Relaxed surfaces of Bi3Ga5O12 (Pm)

Miller indices refer to the conventional cell with roughly a = 8.4 Å, b = 11.9 Å, c = 8.0 Å, beta = 90.4°. A slab's termination, or an adsorbate's site, needn't be the most stable one. Unless it was free, the lattice is the bulk crystal's, which may come from another functional.

A (110) slab (18 Bi, 30 Ga and 72 O atoms), relaxed in r2SCAN with the first 48 atoms held:
120
Lattice="7.8609 0 0 0.0759 14.6098 0 0 0 27.3264" pbc="T T F"
Ga 0.145 3.706 11.127
Ga 4.073 11.046 11.115
O 1.188 2.089 11.335
Bi 1.474 13.19 11.337
O 6.98 0.296 11.375
Bi 2.683 5.884 11.376
O 2.989 9.471 11.444
O 5.204 7.655 11.551
O 4.173 2.46 11.856
O 0.078 9.808 11.917
O 3.042 12.212 12.32
Bi 5.478 13.919 12.385
O 1.183 4.775 12.468
Bi 6.688 6.495 12.529
O 6.973 2.988 12.597
O 5.067 10.341 12.665
Ga 0.145 1.364 12.796
Ga 4.073 8.646 12.825
Ga 5.219 3.318 13.061
O 5.071 5.182 13.062
Ga 6.849 10.638 13.082
O 6.974 12.52 13.076
O 2.907 7.038 13.184
O 1.332 14.358 13.192
O 6.798 0.458 14.134
O 1.183 2.282 14.244
Ga 1.324 4.15 14.228
O 5.275 7.687 14.184
O 3.042 9.404 14.321
Bi 3.264 11.578 14.401
Ga 4.082 6.124 14.54
Ga 0.122 13.462 14.548
O 3.041 4.519 14.746
O 5.071 2.711 14.823
O 1.184 11.84 14.769
Bi 2.683 0.888 14.936
Bi 1.474 8.156 14.924
O 6.974 10.017 14.859
O 0.178 4.966 15.374
Bi 6.688 1.778 15.89
O 3.073 7.181 15.939
O 6.881 12.68 15.948
O 5.151 5.41 15.996
Bi 5.478 8.908 15.955
O 1.124 14.561 15.968
O 3.658 12.819 16.143
Ga 4.082 3.8 16.196
Ga 0.122 11.101 16.23
O 5.28 2.605 7.208
Bi 3.019 6.973 7.158
O 6.763 9.871 7.202
O 1.455 12.225 7.155
O 2.851 4.945 7.265
O 3.237 14.529 7.624
O 1.036 7.206 7.737
Ga 1.576 13.897 7.74
Bi 1.351 3.623 7.93
O 7.299 4.998 7.907
Bi 2.876 10.884 7.9
O 4.755 12.256 7.875
Ga 4.157 1.433 7.971
Ga 7.861 8.707 8.023
Bi 6.514 11.379 8.644
O 0.218 -0.001 8.667
Bi 5.554 4.093 8.68
O 5.213 0.42 9.131
O 3.027 2.465 9.056
O 3.779 7.24 9.056
O 6.759 7.679 9.109
O 1.142 9.758 9.089
Ga 0.049 6.175 9.346
Ga 4.196 13.487 9.295
Ga 6.895 0.946 9.646
O 7.042 2.775 9.603
O 5.034 10.064 9.651
O 2.868 11.99 9.674
O 1.318 4.655 9.755
Ga 5.145 8.215 9.796
O 3.04 14.507 10.601
O 6.835 5.277 10.728
O 1.101 7.208 10.735
O 5.264 12.595 10.672
Ga 2.899 1.779 10.789
Ga 1.308 9.085 10.832
Ga 6.874 5.717 16.527
O 2.901 2.206 16.6
O 1.314 9.521 16.582
O 7.028 7.607 16.667
Ga 5.322 13.168 16.792
O 5.336 0.443 16.987
O 5.285 2.975 17.495
O 6.849 10.165 17.636
O 3.034 4.681 17.691
Ga 3.057 6.519 17.661
O 1.161 12.023 17.674
Ga 1.404 13.856 17.701
Ga 3.963 1.425 17.958
Ga 0.336 8.678 18.042
O 7.161 5.025 18.233
O 1.429 7.134 18.225
O 3.019 14.514 18.385
O 5.256 12.448 18.493
O 4.428 7.166 18.643
Bi 2.679 10.787 18.652
Bi 1.669 3.402 18.819
O 0.082 14.368 18.827
Ga 0.34 6.131 19.343
O 3.569 2.537 19.447
Bi 5.429 3.896 19.39
O 0.962 9.847 19.423
Ga 5.501 8.21 19.532
Bi 6.888 11.248 19.496
Ga 6.601 0.666 19.609
O 7.201 7.645 19.638
Ga 4.047 13.453 19.584
O 6.846 2.433 19.815
O 5.337 9.883 20.058
O 2.829 12.242 20.119
O 1.387 4.936 20.199
O 5.099 0.046 20.312

A (100) slab (18 Bi, 30 Ga and 72 O atoms), relaxed in r2SCAN with the first 71 atoms held:
120
Lattice="7.8609 0 0 0 11.8985 0 0 0 32.6921" pbc="T T F"
Bi 2.607 2.882 11.5
Bi 2.607 9.017 11.5
Ga 5.166 0 11.645
O 1.107 4.419 11.745
O 1.107 7.479 11.745
O 0.972 1.52 11.797
O 0.972 10.379 11.797
O 4.995 4.432 12.466
O 4.995 7.467 12.466
O 5.128 1.541 12.671
O 5.128 10.358 12.671
Bi 6.613 3.053 12.794
Ga 1.248 5.949 12.816
Bi 6.613 8.845 12.794
Ga 1.235 0 12.881
O 2.965 5.949 13.453
O 2.913 0 13.637
O 2.831 2.991 13.642
O 2.831 8.907 13.642
O 0.002 0 14.218
Ga 4.006 4.523 14.216
O 0.102 5.949 14.224
Ga 4.006 7.376 14.216
Ga 3.997 1.473 14.283
Ga 3.997 10.425 14.283
O 5.199 3.043 14.833
O 5.199 8.855 14.833
O 5.075 5.949 14.988
O 4.991 0 15.136
Ga 6.773 0 15.647
Ga 6.799 5.949 15.604
Bi 1.398 3.091 15.708
Bi 1.398 8.808 15.708
O 2.966 1.724 15.941
O 2.966 10.175 15.941
O 2.997 4.473 15.969
O 2.997 7.425 15.969
O 6.898 1.537 16.735
O 6.98 4.466 16.734
O 6.98 7.432 16.734
O 6.898 10.362 16.735
Bi 5.402 3.076 16.985
Bi 5.402 8.822 16.985
Ga 2.904 5.949 17.098
Bi 3.188 0 17.268
O 1.108 0 17.719
O 1.188 5.949 17.742
O 1.256 2.965 17.896
O 1.256 8.933 17.896
O 4.173 5.949 18.382
Ga 0.047 1.449 18.481
Ga 0.145 4.512 18.511
Ga 0.145 7.387 18.511
Ga 0.047 10.449 18.481
O 6.798 2.997 19.075
O 6.798 8.902 19.075
O 6.805 0 19.167
O 6.973 5.949 19.292
O 3.582 0 19.407
Ga 5.219 5.949 19.861
Bi 2.683 2.882 19.978
Bi 2.683 9.017 19.978
Ga 5.241 0 20.122
O 1.183 4.419 20.223
O 1.183 7.479 20.223
O 1.048 1.52 20.275
O 1.048 10.379 20.275
O 5.071 4.432 20.944
O 5.071 7.467 20.944
O 5.204 1.541 21.148
O 5.204 10.358 21.148
O 2.574 1.584 7.128
O 2.574 10.314 7.128
Bi 1.572 3.315 7.218
Bi 1.572 8.584 7.218
O 3.119 4.42 7.9
O 3.119 7.478 7.9
Bi 2.997 0 8.476
Ga 2.775 5.949 8.822
O 0.852 5.949 9.149
O 0.896 0 9.2
O 0.943 2.973 9.273
O 0.943 8.926 9.273
Ga 7.857 1.456 10.116
Ga 0.017 4.493 10.138
Ga 0.017 7.406 10.138
Ga 7.857 10.443 10.116
O 3.482 5.949 10.477
O 6.678 0 10.573
O 6.726 2.976 10.621
O 6.705 5.949 10.631
O 6.726 8.922 10.621
O 3.561 0 10.766
Ga 5.006 5.949 11.391
Bi 6.763 3.038 21.272
Ga 1.192 5.949 21.309
Bi 6.763 8.86 21.272
Ga 1.206 0 21.377
O 2.896 2.954 22.115
O 2.837 5.949 22.139
O 2.896 8.944 22.115
O 7.503 0 22.24
O 7.482 5.949 22.16
O 2.828 0 22.267
Ga 4.037 4.492 22.59
Ga 4.037 7.406 22.59
Ga 4.05 1.461 22.692
Ga 4.05 10.437 22.692
O 4.929 3.009 23.526
O 4.899 5.949 23.533
O 4.929 8.89 23.526
O 4.889 0 23.651
Ga 6.789 5.949 23.846
Ga 6.79 0 23.909
O 7.259 4.435 24.72
O 7.259 7.464 24.72
O 7.225 1.519 24.802
O 7.225 10.38 24.802
Bi 6.012 3.006 25.39
Bi 6.012 8.892 25.39

A (121) slab (27 Bi, 45 Ga and 108 O atoms), relaxed in r2SCAN with the first 66 atoms held:
180
Lattice="11.5099 0 0 -0.8759 16.6033 0 0 0 27.0273" pbc="T T F"
O 9.667 14.955 11.301
Bi 9.907 2.306 11.357
Bi 7.757 10.598 11.379
Bi 2.44 2.43 11.509
Bi 3.714 10.753 11.499
O 1.843 6.37 11.592
O 7.122 14.619 11.646
O 3.765 4.106 11.739
O 8.953 12.355 11.778
Ga 5.487 14.042 12.239
O 0.661 16.24 12.156
O 6.915 7.791 12.341
O 8.823 5.593 12.39
Ga 3.121 7.594 12.412
O 2.464 13.922 12.362
Ga 2.619 15.858 12.419
Bi 0.103 5.514 12.471
Ga 8.867 7.562 12.479
Ga 8.394 15.823 12.47
O 3.866 1.226 12.588
O 9.183 9.552 12.612
Bi 6.357 0.916 12.764
O 4.593 15.584 12.771
O 10.786 7.489 12.913
Bi 0.164 9.385 12.926
O 8.711 2.758 13.1
O 10.503 0.66 13.163
O 4.31 8.993 13.194
O 2.462 11.057 13.18
Ga 9.646 12.874 13.439
Ga 4.385 4.549 13.463
O 6.204 4.552 13.46
O -0.052 12.799 13.516
O 5.574 12.784 13.531
Ga 7.994 4.437 13.578
Ga 1.752 12.746 13.571
O 1.412 4.303 13.716
O 8.065 0.047 13.837
O 1.872 8.335 13.824
O 3.765 6.284 13.859
O 8.953 14.548 13.913
Bi -0.192 16.243 14.13
Bi 6.001 8.053 14.24
O 6.854 10.027 14.189
O 1.598 1.544 14.341
O 2.266 16.014 14.38
Ga 9.314 1.479 14.54
O 8.459 7.81 14.475
Ga 3.55 1.412 14.573
Ga 3.077 9.724 14.614
Ga 8.812 9.775 14.578
O 5.469 0.981 14.658
O 3.807 3.33 14.716
O 8.954 11.692 14.654
Ga 5.956 11.549 14.8
Ga 0.816 3.113 14.939
O 10.785 9.43 14.861
O 8.711 4.961 15.243
O 2.462 13.182 15.249
O 10.565 2.76 15.301
Bi 2.44 6.56 15.529
O 4.35 10.917 15.45
Bi 3.714 14.871 15.506
Bi 9.907 6.715 15.648
O 8.035 2.332 15.741
Bi 7.757 14.995 15.658
O 7.089 10.937 7.312
O 1.838 2.505 7.381
Bi 7.593 6.31 7.668
Bi 1.42 14.694 7.715
O 8.836 7.952 7.826
O 2.692 16.305 7.813
Bi 5.41 9.715 7.867
O 7.016 3.74 7.99
O 0.839 11.983 7.992
O 9.196 5.21 8.342
O 8.876 1.383 8.374
Ga 0.46 1.851 8.358
Ga 8.795 3.196 8.448
O 10.774 3.193 8.405
O 2.776 9.664 8.352
Ga 2.998 3.275 8.518
Bi 0.251 5.249 8.521
Ga 2.588 11.505 8.515
O 4.546 11.508 8.5
Ga 8.257 11.592 8.478
O 2.984 13.558 8.483
Bi 5.556 13.525 8.715
O 4.217 4.635 8.842
O 9.504 12.931 8.852
O 2.066 6.746 8.982
O 7.38 15.004 9.06
Ga 4.419 0.291 9.311
Ga 9.752 8.569 9.283
Ga 7.949 0.191 9.372
Ga 1.782 8.524 9.407
O 0.532 0.52 9.517
O -0.007 9.016 9.517
O 6.168 0.707 9.593
O 9.027 10.296 9.636
O 3.649 1.988 9.727
O 1.767 4.14 9.7
Bi 5.995 3.741 9.801
O 6.906 5.965 9.803
O 6.045 8.997 9.756
Bi -0.247 12.019 9.764
O 7.094 12.408 9.758
O 0.64 14.264 9.777
Ga 3.043 5.648 10.24
O 8.486 3.624 10.347
O 10.843 5.339 10.38
Ga 8.929 5.533 10.428
O 2.245 11.902 10.395
Ga 8.336 13.866 10.356
Ga 2.718 13.806 10.469
O 2.848 15.716 10.543
O 9.022 7.457 10.58
Ga 6.04 7.416 10.717
O 4.642 13.486 10.652
Ga -0.27 15.671 10.655
O 8.687 0.621 11.118
O 4.348 6.805 11.068
O 2.508 9.008 11.13
O 9.893 0.102 15.808
O 1.845 10.534 15.908
O 3.623 8.295 15.972
Ga 0.151 10.092 16.362
O 6.799 12.182 16.361
O 3.529 1.482 16.474
O 8.473 9.93 16.472
Ga 8.751 11.854 16.541
Bi 6.178 1.618 16.608
Ga 3.465 3.5 16.602
Ga 9.38 3.454 16.552
O 1.54 3.462 16.66
O 9.188 13.751 16.68
O 3.73 5.415 16.809
Ga 3.116 11.718 16.755
O 10.717 11.515 17.108
O 5.692 16.209 17.228
O 8.707 7.228 17.312
Bi 0.087 13.692 17.253
O 2.513 15.395 17.333
O -0.094 16.513 17.294
O 4.426 13.205 17.402
O 10.066 4.944 17.534
Ga 2.481 0.465 17.645
Ga 10.533 0.502 17.57
Ga 4.087 8.801 17.736
Ga 7.767 8.801 17.732
O 1.245 5.943 17.804
O 5.969 8.202 17.77
O -0.031 9.024 17.846
O 10.212 2.297 17.892
O 4.79 3.291 17.967
Bi 6.276 5.863 18.065
O 3.999 10.58 18.068
O 1.917 12.711 18.123
Bi 6.017 11.936 18.337
Bi 0.401 3.975 18.466
O 8.499 11.982 18.512
Ga 3.115 14.05 18.523
O 8.606 15.906 18.462
Ga 3.14 5.909 18.63
Ga 0.752 7.551 18.598
Ga 8.844 14.086 18.603
O 2.734 7.797 18.68
Ga 5.685 15.195 18.699
Ga 9.401 6.289 18.849
O 6.918 13.912 18.929
O 10.613 13.692 19.069
O 2.646 1.429 19.182
Bi 10.074 10.7 19.197
O 8.564 9.302 19.274
O 4.8 5.927 19.446
O 2.511 4.347 19.484
O 7.799 5.788 19.492
O 10.92 6.841 19.639
O 4.213 14.891 19.688
Bi 3.937 2.885 19.846

A (011) slab (18 Bi, 30 Ga and 72 O atoms), relaxed in r2SCAN with the first 45 atoms held:
120
Lattice="8.478 0 0 -0.0704 14.2606 0 0 0 27.8033" pbc="T T F"
Ga -0.019 11.535 11.553
Bi 1.519 2.294 11.729
O 3.707 2.488 11.663
O 0.609 9.646 11.729
Bi 2.762 9.572 11.9
O 1.796 0.261 12.299
O 6.083 3.82 12.269
O 0.017 5.635 12.278
O 2.526 7.462 12.302
O 6.718 10.905 12.342
O 4.148 12.654 12.448
Bi 5.801 1.781 12.884
Bi 7.06 8.865 12.929
O 7.944 1.577 12.995
O 4.865 8.747 13.005
Ga 4.28 6.841 13.083
Ga -0.019 13.916 13.126
O 3.529 5.043 13.175
O 0.762 12.14 13.226
Ga 7.169 4.949 13.317
Ga 5.636 12.084 13.31
O 1.767 2.572 13.789
O 6.083 6.357 13.944
O 2.526 9.861 13.985
O 6.718 13.437 14.015
O 7.941 4.028 14.712
Ga 1.394 11.193 14.659
Ga 0.118 2.204 14.799
O 5.083 11.115 14.778
O 0.679 0.234 14.933
Bi 3.096 3.894 14.914
O 3.707 7.436 14.932
Ga 4.312 9.342 14.853
Bi 2.832 0.106 15.067
Bi 1.519 7.452 15.136
O 5.238 3.687 15.227
O 0.024 10.544 15.641
O 2.526 12.336 15.62
O 6.994 1.517 15.717
O 1.767 5.448 15.689
O 6.033 8.701 15.655
Bi 5.801 6.59 16.061
Bi 7.06 13.698 16.122
O 7.944 6.569 16.292
O 4.865 13.674 16.26
O 2.001 6.71 7.746
O 2.38 13.802 7.664
Bi 3.041 8.493 7.772
O 7.899 8.305 8.153
O 5.047 1.043 8.252
Bi 2.518 4.538 8.432
O 0.405 4.732 8.444
Ga 0.106 6.64 8.465
Bi 1.698 11.719 8.47
O 3.85 11.756 8.472
Ga 4.237 13.652 8.46
Ga 1.796 0.769 8.812
O 2.535 2.413 9.105
O 1.877 9.583 9.149
O 6.759 5.967 9.192
O 4.461 8.259 9.247
O 5.948 12.991 9.307
O 0.1 0.874 9.385
O 4.967 3.776 9.691
O 7.835 10.872 9.73
Ga 4.396 1.902 9.768
Ga 0.023 9.001 9.793
Bi 7.109 4.044 9.901
Bi 5.7 10.978 9.889
O 3.333 0.109 10.04
Ga 7.124 0.024 10.063
Ga 5.717 7.22 10.06
O 0.772 7.26 10.11
O 2.516 4.912 10.565
O 1.703 12.043 10.602
O 6.016 1.325 10.824
O 6.792 8.514 10.855
Ga 4.221 4.414 11.442
Ga 1.477 6.241 11.4
O 4.976 6.201 11.407
Ga 2.795 13.296 11.448
O 7.682 13.281 11.497
O 0.943 2.914 16.425
Ga 0.107 4.687 16.47
O 3.574 9.997 16.52
Ga 7.042 9.974 16.528
Ga 4.338 11.761 16.488
Ga 6.07 2.861 16.551
O 2.653 0.614 17.112
O 1.75 7.783 17.211
O 6.019 11.262 17.436
O 7.041 4.098 17.548
O 5.332 1.846 17.872
Ga 1.555 1.931 17.877
O 7.539 8.936 17.954
Ga 2.899 9.05 17.95
Ga 4.312 0.049 18.14
Bi 1.48 12.276 18.107
Ga 0.096 7.182 18.227
Bi 2.903 5.318 18.278
O 3.617 12.443 18.266
O 0.778 5.356 18.366
O 0.165 1.037 18.613
O 2.705 3.235 18.56
O 4.25 8.105 18.701
O 1.766 10.305 18.713
O 6.727 6.646 18.833
O 6.108 13.808 18.761
Ga 6.919 1.194 19.083
Ga 5.984 8.296 19.135
Ga 4.391 2.548 19.463
Ga 0.02 9.654 19.55
O 8.196 11.558 19.535
O 4.702 4.444 19.57
Bi 6.075 11.716 19.582
O 3.65 0.899 19.661
Bi 6.841 4.593 19.662
O 0.718 7.998 19.787
O 6.256 2.418 20.234
O 6.609 9.565 20.273

A (12-1) slab (27 Bi, 45 Ga and 108 O atoms), relaxed in r2SCAN with the first 69 atoms held:
180
Lattice="11.6131 0 0 0.8681 16.5317 0 0 0 26.9296" pbc="T T F"
O 3.237 4.67 11.191
O 7.718 10.809 11.269
O 1.378 2.43 11.387
Bi 1.953 6.351 11.439
O 9.435 13.116 11.36
Bi 9.63 6.337 11.508
O 10.232 10.468 11.624
Bi 4.258 14.716 11.617
Bi 8.193 14.784 11.6
O 3.94 2.089 11.741
O 8.525 8.12 11.838
O 2.913 16.372 11.886
O 5.048 12.014 12.21
Ga 5.568 1.508 12.343
O 10.475 3.663 12.313
Ga 11.823 9.807 12.308
O 3.223 9.677 12.443
O 8.667 1.382 12.474
Ga 2.646 3.291 12.549
Ga 8.515 3.31 12.545
Ga 3.054 11.62 12.517
Ga 8.93 11.627 12.544
O 8.102 5.28 12.685
O 2.729 13.578 12.715
O 6.517 3.019 12.912
Bi 5.621 4.938 12.925
O 6.146 9.224 12.913
O 1.089 11.366 12.906
O 3.195 6.651 13.097
Bi 11.862 13.35 13.066
O 1.424 4.716 13.277
O 7.665 13.006 13.301
O 9.478 15.093 13.272
Ga 7.802 8.723 13.433
Ga 1.355 0.344 13.549
O 5.356 0.263 13.634
O 11.524 8.576 13.584
Ga 9.369 0.206 13.692
O 11.174 0.172 13.727
Bi 4.315 8.409 13.758
O 3.913 4.044 13.899
O 2.045 2.025 13.992
O 8.525 10.337 13.978
O 10.153 12.409 13.995
O 10.42 5.842 14.23
Bi 5.949 12.025 14.16
Bi 11.321 3.892 14.289
O 5.102 14.008 14.319
O 8.826 3.568 14.505
O 3.454 11.82 14.493
Ga 2.689 5.522 14.628
Ga 8.426 5.549 14.635
O 8.173 7.477 14.724
Ga 3.143 13.788 14.68
Ga 8.887 13.785 14.698
O 3.007 15.717 14.751
O 6.462 5.17 14.902
Ga 11.391 7.317 14.89
Ga 5.98 15.546 14.928
O 1.145 13.432 14.983
O 8.609 0.686 15.321
O 1.477 6.825 15.399
O 3.195 9.132 15.491
O 7.618 14.978 15.517
Bi 3.39 2.353 15.638
Bi 7.325 2.367 15.569
Bi 9.63 10.732 15.747
Bi 1.953 10.8 15.731
O 3.992 6.484 15.754
O 4.08 16.511 7.113
O 10.047 6.407 7.347
Bi 2.057 1.602 7.502
O 5.409 13.91 7.632
Bi 4.221 10.491 7.719
O 2.831 11.996 7.844
O 8.301 3.905 7.895
Bi 9.74 2.486 7.957
O 11.111 15.901 8.055
O 4.979 7.899 8.156
O 3.413 5.414 8.308
O 8.872 13.816 8.26
Ga 4.369 15.204 8.378
Ga 11.378 5.946 8.542
O 1.265 7.018 8.473
Ga 8.91 7.151 8.545
Ga 6.99 13.959 8.479
Ga 9.306 15.743 8.493
O 7.401 15.792 8.477
O 8.165 1.202 8.593
Ga 3.256 7.199 8.576
O 2.739 9.27 8.588
Bi 11.838 9.029 8.683
Bi 5.649 1.173 8.91
O 3.249 2.46 9.037
O 7.879 8.615 9.032
O 9.959 10.219 9.048
O 1.33 0.622 9.165
O 11.291 4.297 9.345
Bi 10.237 12.469 9.416
Ga 2.301 12.745 9.401
Ga 3.93 4.193 9.496
Ga 7.455 4.286 9.463
O 10.507 7.503 9.638
O 5.715 3.844 9.671
O 5.266 10.286 9.696
O 12.233 13.463 9.666
O 3.289 14.315 9.681
O 8.115 6.012 9.836
O 4.9 16.428 9.812
Bi 12.108 15.889 9.884
O 10.393 1.698 9.972
Bi 5.971 8.149 9.963
O 6.617 13.225 10.128
O 9.717 15.869 10.4
O 3.432 7.645 10.469
Ga 8.936 9.562 10.493
Ga 2.65 1.195 10.582
Ga 8.468 1.293 10.6
Ga 2.849 9.528 10.572
O 2.787 11.445 10.622
O 8.335 3.214 10.664
O 0.983 9.162 10.704
O 6.52 0.944 10.826
Ga 11.373 3.07 10.802
Ga 6.127 11.584 10.777
O 2.215 4.126 15.949
O 8.277 12.382 15.962
O 10.16 14.572 16.033
Ga 5.595 5.811 16.444
O 10.502 7.948 16.377
O 8.532 5.588 16.494
Ga 11.781 13.871 16.539
O 5.148 16.136 16.489
O 3.312 13.959 16.572
O 1.866 1.198 16.696
Ga 8.467 7.527 16.74
Ga 3.236 15.849 16.656
Ga 2.638 7.605 16.766
Ga 8.824 15.743 16.823
O 8.227 9.47 16.887
O 6.483 7.293 17.113
O 11.236 4.588 17.244
Bi 10.936 0.866 17.295
O 8.588 2.79 17.285
O 6.666 0.733 17.363
O 5.413 4.22 17.371
O 1.297 9.155 17.376
O 1.049 15.289 17.429
Bi 5.717 9.275 17.53
O 3.184 11.208 17.464
O 11.712 12.303 17.488
Ga 1.462 4.693 17.632
O 5.797 12.503 17.555
Ga 7.578 12.93 17.69
Ga 4.048 12.825 17.842
O 1.796 6.452 18.008
O 7.82 14.719 18.106
Bi 9.397 4.809 18.206
O 9.11 0.165 18.257
O 3.787 8.516 18.297
Bi 11.325 7.781 18.378
Bi 6.014 16.129 18.448
Ga 7.92 1.575 18.523
O 9.241 7.041 18.476
Ga 2.137 1.675 18.576
O 4.144 1.691 18.587
Ga 2.56 9.849 18.632
O 3.458 16.164 18.641
Ga 5.371 3.013 18.661
Ga 8.437 10.116 18.731
O 8.652 11.898 18.719
O 2.111 3.465 18.782
Ga 11.592 11.071 18.782
O 10.308 9.783 18.878
O 0.373 1.078 19.062
O 6.838 9.432 19.26
O 3.243 13.459 19.354
Bi 1.945 15.022 19.504
O 6.798 2.457 19.633
O 1.387 10.593 19.791
